Relaxed point defects in ZnMg3O4 (P63mc)

Each is one defect in a periodic cell, named by the atoms that it adds and removes. Nearby atoms may have rearranged, and its site needn't be the most stable one. Unless it was free, the lattice is the bulk crystal's, which may come from another functional.

Mg in place of one O atom (Mg37O47Zn12, charge +2), relaxed in r2SCAN:
96
Lattice="0 0 -10.2149 0 -11.3173 0 -9.8011 -5.6587 0" pbc="T T T"
Mg -8.19 -16.022 -10.203
Mg -6.584 -13.252 -10.196
Mg -9.79 -7.553 -10.197
Mg -3.336 -7.569 -10.188
Mg -3.681 -3.922 -8.606
O -8.096 -10.462 -8.267
O -1.636 -10.254 -8.282
O -8.177 -16.032 -8.22
O -6.52 -13.28 -8.217
O -4.89 -10.44 -8.244
O -6.575 -7.585 -8.226
O -3.35 -7.462 -8.207
O -0.04 -7.489 -8.234
O -1.784 -4.576 -8.201
O -3.199 -2.031 -8.161
O -0.074 -1.914 -8.206
Mg -1.655 -12.1 -7.856
Zn -9.657 -9.503 -7.837
Mg -9.789 -15.025 -7.676
Mg -8.16 -12.341 -7.671
Mg -4.881 -12.337 -7.659
Mg -6.502 -9.462 -7.679
Zn -3.314 -9.382 -7.668
Mg -8.188 -6.612 -7.68
Mg -1.676 -6.55 -7.665
Zn -6.318 -3.953 -7.728
Mg -5.008 -6.602 -7.596
Mg -2.008 -3.058 -6.744
O -0.211 -3.767 -5.773
O -1.702 -1.112 -5.828
O -8.214 -12.261 -5.706
O -4.94 -12.255 -5.687
O -6.6 -9.464 -5.714
O -3.299 -9.484 -5.686
O -0.043 -9.5 -5.712
O -8.224 -6.635 -5.714
O -1.662 -6.624 -5.689
O -6.512 -3.799 -5.658
O -4.907 -6.595 -5.607
O -3.164 -3.756 -5.303
Mg -6.58 -13.219 -5.176
Mg -8.257 -10.372 -5.173
Mg -1.677 -10.447 -5.163
Mg -8.169 -4.738 -5.197
Mg -4.953 -10.37 -5.12
Zn -6.584 -7.569 -5.126
Mg -3.266 -7.607 -5.139
Zn -0.027 -7.607 -5.123
Mg -0.005 -1.891 -5.076
Mg -4.895 -4.701 -5.035
Zn -3.406 -13.102 -4.901
Mg -1.595 -4.892 -4.851
O -6.564 -13.155 -3.2
O -8.22 -10.381 -3.188
O -1.644 -10.44 -3.178
O -3.248 -7.582 -3.17
O -8.238 -4.77 -3.221
O -4.949 -10.392 -3.143
O -6.599 -7.589 -3.145
O -0.029 -7.573 -3.131
O -0.046 -1.89 -3.107
O -3.293 -13.162 -2.949
O -1.62 -4.791 -2.904
O -4.921 -4.746 -2.924
Zn -6.707 -15.024 -2.691
Mg -4.925 -6.752 -2.667
Mg -8.219 -12.271 -2.599
Mg -6.58 -9.452 -2.583
Zn -3.283 -9.476 -2.583
Mg -0.025 -9.455 -2.614
Mg -8.177 -6.611 -2.56
Mg -3.238 -3.752 -2.61
Mg -4.974 -12.245 -2.516
Mg -1.636 -12.248 -2.473
Zn -9.769 -9.421 -2.483
Mg -1.645 -6.719 -2.463
O -6.653 -15.059 -0.689
O -4.931 -6.687 -0.678
Mg -5.067 -4.781 -0.747
O -8.172 -12.27 -0.615
O -6.554 -9.466 -0.603
O -3.303 -9.433 -0.584
O -0.01 -9.448 -0.63
O -8.203 -6.591 -0.575
O -4.961 -12.269 -0.538
O -1.618 -12.221 -0.479
O -9.785 -9.436 -0.482
O -1.688 -6.636 -0.499
O -3.355 -3.813 -0.435
Zn -3.29 -13.118 -0.089
Mg -1.607 -4.747 -0.074
Zn -9.797 -13.226 -0.011
Mg -8.146 -10.418 -0.03
Mg -4.916 -10.369 -0.007
Mg -1.654 -10.282 -0.034
Zn -6.567 -7.57 -0.011

Mg in place of one O atom (Mg37O47Zn12, charge +4), relaxed in r2SCAN:
96
Lattice="0 0 -10.2149 0 -11.3173 0 -9.8011 -5.6587 0" pbc="T T T"
Mg -9.795 -7.559 -10.203
Mg -3.439 -3.806 -8.728
O -8.112 -10.458 -8.308
O -1.659 -10.276 -8.315
O -8.249 -16.062 -8.244
O -6.503 -13.242 -8.24
O -4.899 -10.415 -8.245
O -6.602 -7.592 -8.228
O -3.314 -7.474 -8.231
O -0.021 -7.511 -8.227
O -1.763 -4.594 -8.223
O -3.224 -2.016 -8.157
O -0.104 -1.929 -8.203
Mg -1.665 -12.103 -7.86
Zn -9.646 -9.499 -7.839
Mg -8.188 -12.286 -7.68
Mg -6.543 -9.493 -7.704
Zn -3.291 -9.423 -7.667
Mg -0.075 -9.375 -7.673
Mg -8.221 -6.643 -7.672
Mg -1.652 -6.562 -7.667
Mg -4.867 -12.291 -7.641
Zn -6.926 -14.936 -7.518
Mg -4.979 -7.01 -7.461
Mg -1.96 -3.038 -6.71
O -0.209 -3.767 -5.781
O -1.704 -1.118 -5.833
O -8.191 -12.272 -5.72
O -4.946 -12.253 -5.679
O -6.601 -9.452 -5.74
O -3.296 -9.47 -5.696
O -0.022 -9.512 -5.715
O -8.212 -6.626 -5.712
O -1.65 -6.629 -5.697
O -6.511 -3.801 -5.656
O -4.893 -6.587 -5.597
O -3.194 -3.773 -5.368
Mg -8.254 -10.375 -5.169
Mg -1.676 -10.448 -5.161
Mg -6.57 -13.184 -5.105
Mg -4.954 -10.355 -5.125
Zn -6.605 -7.588 -5.097
Mg -3.226 -7.613 -5.096
Zn -0.017 -7.607 -5.124
Mg -9.796 -7.547 -5.073
Mg -8.191 -4.766 -5.113
Mg -4.894 -4.714 -4.972
Zn -3.407 -13.103 -4.905
Mg -1.598 -4.898 -4.862
O -8.214 -10.381 -3.194
O -4.95 -10.381 -3.158
O -1.637 -10.436 -3.188
O -8.213 -4.767 -3.158
O -6.56 -13.173 -3.148
O -6.592 -7.585 -3.138
O -3.24 -7.588 -3.148
O -0.013 -7.578 -3.145
O -0.031 -1.885 -3.117
O -3.289 -13.16 -2.954
O -1.616 -4.791 -2.912
O -4.909 -4.748 -2.917
Zn -6.715 -15.013 -2.614
Mg -8.226 -12.261 -2.591
Mg -6.578 -9.455 -2.583
Zn -3.279 -9.495 -2.584
Mg -0.032 -9.449 -2.609
Mg -4.916 -6.785 -2.645
Mg -3.209 -3.738 -2.625
Mg -4.965 -12.222 -2.529
Mg -1.619 -12.246 -2.501
Zn -9.759 -9.409 -2.497
Mg -1.626 -6.727 -2.477
Mg -8.175 -6.628 -2.531
Mg -5.022 -4.782 -0.877
O -9.8 -15.108 -0.632
O -6.584 -15.087 -0.573
O -8.173 -12.273 -0.614
O -6.548 -9.451 -0.606
O -3.303 -9.439 -0.592
O -4.919 -6.657 -0.63
O -8.202 -6.599 -0.555
O -4.969 -12.247 -0.55
O -1.607 -12.224 -0.504
O -9.775 -9.428 -0.5
O -1.666 -6.66 -0.516
O -3.349 -3.816 -0.443
Zn -3.292 -13.042 -0.171
Mg -1.556 -4.785 -0.15
Mg -8.144 -10.409 -0.067
Mg -1.65 -10.286 -0.067
Mg -8.197 -16.038 -0.022
Zn -9.785 -13.241 -0.008
Mg -6.578 -13.226 -0.021
Mg -4.918 -10.348 -0.012
Zn -6.569 -7.568 -0.024
Mg -3.311 -7.58 0

Mg in place of one O atom (Mg37O47Zn12, charge +3, atomic moments summing to 0.4 μB), loosely relaxed in r2SCAN:
96
Lattice="0 0 -10.2149 0 -11.3173 0 -9.8011 -5.6587 0" pbc="T T T"
Mg -9.797 -7.56 -10.203
Mg -3.32 -7.575 -10.205
Mg -3.597 -3.895 -8.641
O -8.098 -10.457 -8.284
O -1.646 -10.264 -8.299
O -8.206 -16.046 -8.231
O -6.511 -13.263 -8.232
O -4.89 -10.427 -8.248
O -6.581 -7.578 -8.223
O -3.332 -7.467 -8.222
O -0.027 -7.497 -8.23
O -1.777 -4.586 -8.211
O -3.219 -2.033 -8.165
O -0.088 -1.922 -8.206
Mg -1.663 -12.105 -7.866
Zn -9.653 -9.505 -7.839
Mg -8.169 -12.314 -7.672
Mg -4.874 -12.311 -7.652
Mg -6.513 -9.469 -7.688
Zn -3.305 -9.392 -7.669
Mg -0.027 -9.369 -7.674
Mg -8.207 -6.631 -7.674
Mg -1.663 -6.557 -7.666
Zn -6.62 -15.104 -7.609
Mg -4.987 -6.744 -7.554
Mg -1.984 -3.045 -6.746
O -0.212 -3.767 -5.782
O -1.703 -1.116 -5.837
O -8.2 -12.267 -5.71
O -4.945 -12.255 -5.685
O -6.599 -9.455 -5.724
O -3.297 -9.478 -5.693
O -0.031 -9.507 -5.713
O -8.219 -6.628 -5.711
O -1.654 -6.629 -5.695
O -4.902 -6.583 -5.611
O -6.508 -3.802 -5.645
O -3.178 -3.763 -5.351
Mg -8.257 -10.37 -5.175
Mg -1.677 -10.45 -5.167
Mg -6.574 -13.2 -5.131
Mg -4.952 -10.363 -5.122
Zn -6.589 -7.574 -5.113
Mg -3.251 -7.608 -5.126
Zn -0.022 -7.608 -5.122
Mg -8.181 -4.751 -5.148
Mg -0.002 -1.892 -5.076
Mg -4.886 -4.707 -4.994
Zn -3.405 -13.106 -4.907
Mg -1.6 -4.894 -4.863
O -6.56 -13.165 -3.166
O -8.216 -10.382 -3.194
O -4.949 -10.388 -3.151
O -1.639 -10.441 -3.187
O -3.245 -7.583 -3.165
O -8.224 -4.766 -3.184
O -6.595 -7.587 -3.142
O -0.021 -7.575 -3.137
O -0.041 -1.89 -3.112
O -3.289 -13.165 -2.958
O -1.62 -4.79 -2.915
O -4.916 -4.746 -2.91
Mg -4.92 -6.771 -2.654
Zn -6.713 -15.016 -2.639
Mg -8.223 -12.265 -2.595
Mg -6.579 -9.454 -2.585
Zn -3.278 -9.484 -2.593
Mg -0.031 -9.451 -2.612
Mg -3.22 -3.745 -2.604
Mg -4.962 -12.234 -2.52
Mg -1.631 -12.249 -2.484
Zn -9.766 -9.422 -2.491
Mg -1.636 -6.72 -2.474
Mg -8.179 -6.622 -2.549
Mg -5.045 -4.788 -0.813
O -4.928 -6.68 -0.654
O -6.619 -15.074 -0.622
O -8.171 -12.272 -0.614
O -6.549 -9.458 -0.605
O -3.302 -9.434 -0.596
O -0.005 -9.447 -0.631
O -8.207 -6.598 -0.568
O -4.954 -12.262 -0.542
O -1.618 -12.224 -0.487
O -9.783 -9.437 -0.491
O -1.676 -6.644 -0.51
O -3.358 -3.822 -0.426
Zn -3.287 -13.102 -0.108
Mg -1.654 -10.283 -0.052
Mg -1.588 -4.763 -0.092
Mg -8.197 -16.034 -0.009
Zn -9.792 -13.231 -0.009
Mg -6.576 -13.233 -0.006
Mg -8.144 -10.413 -0.047
Mg -4.914 -10.36 -0.014
Zn -6.573 -7.571 -0.016

Zn in place of one O atom (Mg36O47Zn13, charge +2), loosely relaxed in r2SCAN:
96
Lattice="0 0 -10.2149 0 -11.3173 0 -9.8011 -5.6587 0" pbc="T T T"
Mg -8.18 -15.985 -10.211
Mg -1.652 -4.661 -10.199
Zn -5.036 -5.912 -8.521
O -8.263 -10.443 -8.283
O -1.56 -10.408 -8.273
O -9.763 -7.536 -8.252
O -6.541 -13.241 -8.228
O -3.284 -13.198 -8.226
O -4.93 -10.332 -8.23
O -0.074 -7.551 -8.233
O -6.385 -7.507 -8.166
O -3.471 -7.474 -8.195
O -8.152 -4.71 -8.231
O -1.718 -4.701 -8.22
Mg -6.673 -9.49 -7.867
Zn -3.171 -9.526 -7.828
Mg -9.775 -15.069 -7.67
Mg -8.223 -12.317 -7.684
Mg -4.914 -12.255 -7.68
Mg -8.12 -6.597 -7.668
Mg -1.707 -6.601 -7.673
Zn -6.404 -3.876 -7.716
Zn -0.053 -3.767 -7.666
Mg -1.62 -0.975 -7.694
Mg -3.287 -3.729 -7.614
Mg -4.899 -7.931 -6.796
O -6.436 -9.279 -5.849
O -3.388 -9.255 -5.789
O -8.134 -12.205 -5.72
O -4.913 -12.205 -5.714
O -1.656 -12.2 -5.727
O -9.782 -9.385 -5.684
O -0.037 -9.402 -5.703
O -8.207 -6.571 -5.696
O -1.633 -6.569 -5.699
O -6.505 -3.794 -5.682
O -3.302 -3.798 -5.638
O -4.88 -6.694 -5.269
Mg -8.192 -15.995 -5.165
Mg -6.526 -13.203 -5.187
Mg -8.131 -10.309 -5.176
Mg -1.702 -10.31 -5.178
Zn -9.772 -13.154 -5.125
Zn -3.28 -13.173 -5.141
Mg -4.913 -10.355 -5.101
Mg -1.592 -4.694 -5.137
Mg -0.044 -1.848 -5.127
Mg -4.923 -4.733 -5.009
Zn -6.714 -7.495 -4.905
Mg -3.103 -7.503 -4.874
O -8.228 -16.033 -3.19
O -6.538 -13.142 -3.213
O -3.276 -13.144 -3.158
O -8.126 -10.342 -3.188
O -1.672 -10.336 -3.194
O -1.608 -4.719 -3.168
O -0.025 -1.831 -3.151
O -4.936 -10.337 -3.122
O -0.005 -7.51 -3.133
O -6.605 -7.556 -2.963
O -3.201 -7.529 -2.941
O -4.896 -4.686 -2.922
Zn -6.676 -14.994 -2.646
Mg -4.909 -12.251 -2.576
Mg -8.175 -12.235 -2.613
Mg -1.659 -12.217 -2.587
Zn -9.777 -9.392 -2.602
Mg -0.035 -9.389 -2.606
Mg -4.914 -6.657 -2.646
Mg -3.165 -3.686 -2.648
Zn -3.277 -9.455 -2.488
Mg -6.561 -9.438 -2.468
Mg -8.227 -6.557 -2.511
Mg -1.564 -6.549 -2.462
Mg -4.935 -4.588 -0.728
O -3.229 -3.72 -0.661
O -6.619 -15.025 -0.646
O -8.174 -12.253 -0.626
O -4.936 -12.247 -0.588
O -1.631 -12.232 -0.604
O -0.014 -9.429 -0.623
O -0.029 -3.752 -0.601
O -6.575 -9.455 -0.474
O -3.278 -9.432 -0.488
O -8.204 -6.562 -0.536
O -1.661 -6.555 -0.496
O -4.926 -6.535 -0.498
Zn -6.597 -7.541 -0.052
Mg -6.564 -13.195 -0.003
Zn -3.273 -13.174 -0.016
Mg -8.265 -10.402 -0.038
Mg -4.904 -10.385 -0.002
Mg -1.614 -10.369 -0.037
Mg -3.28 -7.538 -0.022
Zn -0.005 -7.543 -0.011
Mg -0.026 -1.888 -0.016

Zn in place of one O atom (Mg36O47Zn13, charge +4), loosely relaxed in r2SCAN:
96
Lattice="0 0 -10.2149 0 -11.3173 0 -9.8011 -5.6587 0" pbc="T T T"
Mg -4.895 -10.396 -10.2
Mg -3.28 -7.63 -10.207
Mg -9.728 -7.546 -10.2
Zn -0.084 -7.543 -10.209
Mg -8.112 -4.717 -10.19
Mg -1.668 -4.713 -10.197
Zn -4.823 -2.857 -9.393
O -6.426 -13.273 -8.322
O -8.158 -10.424 -8.263
O -1.633 -10.401 -8.274
O -9.774 -13.237 -8.22
O -4.917 -10.399 -8.228
O -6.555 -7.577 -8.223
O -3.26 -7.559 -8.229
O -8.181 -4.738 -8.214
O -1.657 -4.741 -8.225
O -3.4 -2.011 -8.246
O -0.037 -1.903 -8.227
Mg -8.196 -12.261 -7.667
Mg -1.652 -12.243 -7.724
Zn -9.751 -9.471 -7.674
Mg -6.565 -9.474 -7.689
Zn -3.253 -9.481 -7.665
Mg -0.053 -9.443 -7.666
Mg -8.18 -6.642 -7.657
Mg -1.609 -6.632 -7.667
Mg -4.898 -12.19 -7.514
Mg -4.911 -7.013 -7.476
Zn -6.931 -14.917 -7.413
Mg -2.768 -3.561 -7.266
O -9.778 -15.157 -5.706
O -8.117 -12.302 -5.705
O -6.536 -9.468 -5.724
O -3.274 -9.462 -5.689
O -8.195 -6.615 -5.698
O -1.617 -6.623 -5.7
O -0.049 -3.815 -5.696
O -1.678 -0.999 -5.747
O -4.922 -12.267 -5.571
O -4.875 -6.605 -5.598
O -6.509 -3.783 -5.565
O -3.254 -3.812 -5.433
Zn -9.793 -13.26 -5.121
Mg -8.184 -10.384 -5.145
Mg -1.642 -10.397 -5.138
Mg -4.905 -10.338 -5.058
Zn -6.606 -7.603 -5.101
Mg -3.19 -7.603 -5.097
Mg -8.194 -4.777 -5.055
Mg -0.015 -1.933 -5.145
Mg -6.544 -13.188 -4.981
Zn -3.271 -13.146 -4.97
Mg -4.907 -4.764 -4.951
Mg -1.554 -4.821 -4.971
O -8.178 -10.378 -3.18
O -1.59 -10.387 -3.171
O -3.212 -7.596 -3.151
O -9.78 -7.547 -3.174
O -4.919 -10.384 -3.086
O -6.576 -7.614 -3.138
O -0.019 -7.572 -3.142
O -8.159 -4.744 -3.08
O -6.565 -13.169 -2.984
O -3.239 -13.165 -2.964
O -1.623 -4.769 -3.025
O -4.905 -4.779 -2.89
Mg -4.899 -6.847 -2.658
Zn -6.622 -15.047 -2.595
Mg -8.283 -12.216 -2.595
Zn -3.231 -9.481 -2.554
Mg 0.001 -9.422 -2.557
Mg -3.191 -3.747 -2.627
Mg -1.539 -0.909 -2.603
Mg -4.898 -12.234 -2.525
Mg -6.57 -9.47 -2.54
Zn -9.775 -9.418 -2.542
Mg -1.624 -6.663 -2.5
Mg -8.153 -6.649 -2.542
Mg -4.924 -4.914 -0.849
O -4.895 -6.772 -0.66
O -9.719 -15.082 -0.576
O -8.321 -12.181 -0.632
O -6.56 -9.527 -0.561
O -3.257 -9.503 -0.558
O -8.12 -6.584 -0.56
O -1.457 -0.853 -0.618
O -4.912 -12.375 -0.493
O -1.718 -6.595 -0.533
O -3.398 -3.733 -0.496
O -0.069 -3.736 -0.548
Zn -3.049 -13.049 -0.361
O -6.372 -3.724 -0.366
Mg -6.753 -13.09 -0.2
Mg -8.254 -10.34 -0.014
Mg -1.576 -10.309 -0.023
Zn -6.542 -7.629 -0.01

Zn in place of one O atom (Mg36O47Zn13, charge -2), loosely relaxed in r2SCAN:
96
Lattice="0 0 -10.2149 0 -11.3173 0 -9.8011 -5.6587 0" pbc="T T T"
Mg -6.515 -13.269 -10.178
Mg -8.205 -10.39 -10.197
Mg -4.895 -10.364 -10.195
Mg -1.633 -10.349 -10.19
Mg -9.796 -7.548 -10.197
Mg -3.389 -7.469 -10.175
Zn -0.018 -7.537 -10.205
Mg -8.09 -4.688 -10.174
Mg -1.751 -4.659 -10.185
Zn -4.899 -4.867 -8.751
O -8.094 -15.965 -8.18
O -6.617 -13.12 -8.203
O -3.207 -13.14 -8.202
O -8.224 -10.396 -8.235
O -4.922 -10.414 -8.229
O -1.541 -10.375 -8.232
O -6.554 -7.634 -8.194
O -3.256 -7.643 -8.164
O -9.759 -7.493 -8.233
O -0.033 -7.522 -8.216
O -1.71 -4.646 -8.165
Mg -9.758 -15.044 -7.654
Mg -4.912 -12.304 -7.685
Mg -1.579 -12.227 -7.672
Mg -6.578 -9.515 -7.691
Zn -3.233 -9.546 -7.664
Mg -8.111 -6.56 -7.679
Mg -1.666 -6.584 -7.716
Zn -0.004 -3.724 -7.668
Mg -8.238 -12.246 -7.631
Zn -6.374 -14.986 -7.402
Mg -4.912 -6.939 -7.423
Mg -3.222 -3.6 -7.424
O -8.188 -12.218 -5.655
O -4.939 -12.215 -5.7
O -6.55 -9.496 -5.716
O -3.252 -9.487 -5.658
O -9.78 -9.408 -5.665
O -0.024 -9.428 -5.674
O -8.224 -6.581 -5.704
O -1.607 -6.599 -5.743
O -1.585 -0.917 -5.697
O -6.63 -15.021 -5.359
O -4.86 -6.69 -5.435
O -3.209 -3.751 -5.437
Mg -8.232 -16.046 -5.078
Zn -9.795 -13.201 -5.063
Mg -6.555 -13.116 -5.065
Zn -3.274 -13.064 -5.117
Mg -8.184 -10.356 -5.064
Mg -1.626 -10.378 -5.067
Mg -4.901 -10.349 -5.085
Zn -6.653 -7.615 -5.14
Mg -3.133 -7.624 -5.129
Mg -1.544 -4.762 -5.124
Mg -4.95 -4.701 -5.142
Mg -0.009 -1.894 -5.074
O -3.267 -13.086 -3.153
O -6.655 -7.614 -3.182
O -3.139 -7.589 -3.196
O -1.559 -4.785 -3.179
O -9.787 -13.211 -3.062
O -6.53 -13.094 -3.107
O -8.162 -10.379 -3.089
O -1.611 -10.381 -3.091
O -4.923 -10.344 -3.1
O -8.258 -4.769 -3.115
O -4.878 -4.74 -3.078
O -0.027 -1.877 -3.09
Mg -4.906 -6.772 -2.969
Mg -3.156 -3.693 -2.894
Zn -6.65 -15.018 -2.726
Mg -8.182 -12.249 -2.505
Mg -4.887 -12.226 -2.503
Mg -1.643 -12.246 -2.495
Mg -6.553 -9.425 -2.49
Zn -3.26 -9.424 -2.486
Mg -0.011 -9.422 -2.498
Mg -8.176 -6.622 -2.5
Mg -1.614 -6.611 -2.486
Zn -0.008 -3.778 -2.491
O -4.918 -6.807 -1.019
Mg -4.833 -4.808 -0.981
O -3.17 -3.701 -0.919
O -6.529 -3.777 -0.712
O -9.773 -15.11 -0.531
O -8.151 -12.273 -0.547
O -4.919 -12.247 -0.539
O -1.616 -12.235 -0.534
O -6.562 -9.46 -0.524
O -3.264 -9.399 -0.498
O -8.17 -6.583 -0.527
O -1.687 -6.572 -0.506
O -0.04 -3.784 -0.498
Zn -6.451 -7.496 -0.005
Zn -3.283 -1.954 -0.012

Zn in place of one O atom (Mg36O47Zn13, charge +3, atomic moments summing to 0.5 μB), relaxed in r2SCAN:
96
Lattice="0 0 -10.2149 0 -11.3173 0 -9.8011 -5.6587 0" pbc="T T T"
Mg -1.64 -4.663 -10.209
Zn -4.981 -6.157 -8.643
O -8.266 -10.423 -8.298
O -1.564 -10.405 -8.284
O -9.767 -7.529 -8.254
O -6.55 -13.189 -8.24
O -3.286 -13.184 -8.226
O -4.928 -10.317 -8.229
O -0.065 -7.551 -8.232
O -6.39 -7.508 -8.166
O -3.467 -7.474 -8.21
O -8.16 -4.72 -8.242
O -1.707 -4.709 -8.229
Mg -6.673 -9.495 -7.867
Zn -3.17 -9.545 -7.823
Mg -9.799 -15.068 -7.673
Mg -8.244 -12.275 -7.681
Mg -4.908 -12.235 -7.675
Mg -8.127 -6.606 -7.661
Mg -1.696 -6.603 -7.67
Zn -0.043 -3.756 -7.669
Mg -1.617 -0.96 -7.696
Zn -6.668 -15.011 -7.605
Mg -3.18 -3.671 -7.579
Mg -4.897 -7.975 -6.755
O -6.43 -9.276 -5.852
O -3.39 -9.247 -5.794
O -8.127 -12.204 -5.72
O -4.912 -12.209 -5.712
O -1.66 -12.198 -5.731
O -9.786 -9.385 -5.692
O -0.029 -9.405 -5.71
O -8.206 -6.568 -5.693
O -1.631 -6.572 -5.699
O -6.507 -3.791 -5.662
O -3.304 -3.795 -5.637
O -4.877 -6.687 -5.273
Mg -8.134 -10.304 -5.176
Mg -1.697 -10.308 -5.176
Mg -8.209 -16.006 -5.13
Zn -9.769 -13.155 -5.125
Mg -6.521 -13.179 -5.15
Zn -3.276 -13.157 -5.118
Mg -4.91 -10.36 -5.096
Mg -1.586 -4.699 -5.128
Mg -0.049 -1.849 -5.13
Mg -4.914 -4.731 -4.987
Zn -6.715 -7.493 -4.904
Mg -3.095 -7.499 -4.86
O -8.228 -16.033 -3.167
O -6.535 -13.145 -3.187
O -8.128 -10.341 -3.195
O -1.667 -10.337 -3.198
O -1.608 -4.719 -3.166
O -0.029 -1.833 -3.159
O -3.275 -13.145 -3.147
O -4.93 -10.339 -3.126
O 0 -7.513 -3.14
O -6.604 -7.557 -2.958
O -3.199 -7.529 -2.921
O -4.895 -4.688 -2.91
Mg -4.914 -6.666 -2.658
Zn -6.693 -14.989 -2.633
Mg -8.179 -12.228 -2.615
Mg -4.903 -12.246 -2.565
Mg -1.655 -12.216 -2.586
Zn -9.775 -9.39 -2.608
Mg -0.042 -9.384 -2.599
Mg -3.149 -3.681 -2.637
Zn -3.271 -9.468 -2.49
Mg -6.557 -9.448 -2.485
Mg -8.237 -6.566 -2.518
Mg -1.55 -6.547 -2.467
Mg -4.927 -4.593 -0.79
O -6.602 -15.038 -0.615
O -8.171 -12.253 -0.632
O -4.931 -12.248 -0.582
O -1.632 -12.237 -0.606
O -0.013 -9.426 -0.619
O -3.233 -3.728 -0.641
O -0.025 -3.748 -0.609
O -6.57 -9.469 -0.489
O -3.274 -9.446 -0.493
O -8.214 -6.561 -0.544
O -1.641 -6.553 -0.504
O -4.926 -6.539 -0.47
Mg -8.267 -10.404 -0.052
Zn -6.648 -7.579 -0.106
Mg -3.234 -7.562 -0.075
Mg -8.186 -15.99 -0.015
Zn -9.792 -13.201 -0.011
Mg -6.561 -13.186 -0.021
Zn -3.27 -13.169 -0.02
Mg -4.9 -10.388 -0.003
Mg -1.611 -10.376 -0.047
Mg -0.034 -1.891 -0.019

Zn in place of one O atom (Mg36O47Zn13, charge -1, atomic moments summing to 0.4 μB), loosely relaxed in r2SCAN:
96
Lattice="0 0 -10.2149 0 -11.3173 0 -9.8011 -5.6587 0" pbc="T T T"
Mg -6.517 -13.265 -10.18
Mg -8.207 -10.389 -10.195
Mg -4.894 -10.361 -10.194
Mg -1.629 -10.349 -10.191
Mg -9.797 -7.549 -10.195
Mg -3.382 -7.472 -10.176
Zn -0.016 -7.537 -10.205
Mg -8.089 -4.688 -10.174
Mg -1.748 -4.663 -10.186
Zn -4.923 -4.866 -8.761
O -8.096 -15.967 -8.179
O -6.612 -13.12 -8.202
O -3.214 -13.147 -8.206
O -8.224 -10.394 -8.232
O -4.916 -10.408 -8.226
O -1.548 -10.377 -8.23
O -6.553 -7.63 -8.191
O -3.254 -7.644 -8.162
O -9.763 -7.5 -8.23
O -0.032 -7.523 -8.218
O -1.712 -4.648 -8.167
Mg -9.76 -15.046 -7.654
Mg -4.911 -12.299 -7.683
Mg -6.578 -9.514 -7.695
Zn -3.23 -9.545 -7.662
Mg -8.116 -6.562 -7.682
Mg -1.662 -6.584 -7.715
Zn -0.007 -3.73 -7.665
Mg -1.584 -0.915 -7.674
Mg -8.236 -12.248 -7.632
Zn -6.389 -14.983 -7.397
Mg -4.909 -6.941 -7.431
Mg -3.225 -3.608 -7.43
O -8.181 -12.217 -5.654
O -4.932 -12.215 -5.696
O -1.594 -12.235 -5.697
O -6.545 -9.488 -5.718
O -3.255 -9.482 -5.662
O -9.779 -9.407 -5.664
O -0.025 -9.427 -5.673
O -8.221 -6.582 -5.705
O -1.603 -6.596 -5.74
O -4.866 -6.69 -5.45
O -6.628 -15.023 -5.357
O -3.211 -3.752 -5.445
Mg -8.232 -16.045 -5.078
Zn -9.789 -13.2 -5.069
Mg -6.551 -13.118 -5.063
Zn -3.274 -13.071 -5.114
Mg -8.181 -10.353 -5.067
Mg -1.63 -10.375 -5.07
Mg -4.9 -10.348 -5.084
Zn -6.658 -7.615 -5.139
Mg -3.133 -7.619 -5.134
Mg -1.544 -4.758 -5.119
Mg -4.949 -4.7 -5.139
Mg -0.011 -1.891 -5.077
O -3.266 -13.088 -3.151
O -6.652 -7.613 -3.188
O -3.141 -7.589 -3.202
O -1.559 -4.778 -3.172
O -9.787 -13.209 -3.072
O -6.529 -13.098 -3.103
O -8.16 -10.376 -3.09
O -1.616 -10.378 -3.092
O -4.921 -10.341 -3.098
O -8.254 -4.767 -3.112
O -4.879 -4.742 -3.075
O -0.026 -1.877 -3.092
Mg -4.905 -6.775 -2.965
Mg -3.156 -3.692 -2.874
Zn -6.65 -15.02 -2.723
Mg -8.182 -12.248 -2.508
Mg -4.886 -12.226 -2.502
Mg -1.641 -12.244 -2.497
Mg -6.551 -9.422 -2.486
Zn -3.259 -9.42 -2.485
Mg -0.011 -9.42 -2.502
Mg -8.175 -6.622 -2.5
Mg -1.613 -6.612 -2.491
Zn -0.003 -3.777 -2.49
O -4.915 -6.819 -1.017
Mg -4.838 -4.821 -0.985
O -3.183 -3.702 -0.897
O -6.521 -3.779 -0.705
O -9.771 -15.108 -0.534
O -8.151 -12.272 -0.549
O -4.917 -12.245 -0.537
O -1.619 -12.238 -0.533
O -6.562 -9.456 -0.518
O -3.261 -9.403 -0.5
O -8.168 -6.587 -0.525
O -1.682 -6.575 -0.512
O -0.041 -3.783 -0.501
Zn -6.45 -7.492 -0.004
Zn -3.283 -1.947 -0.012
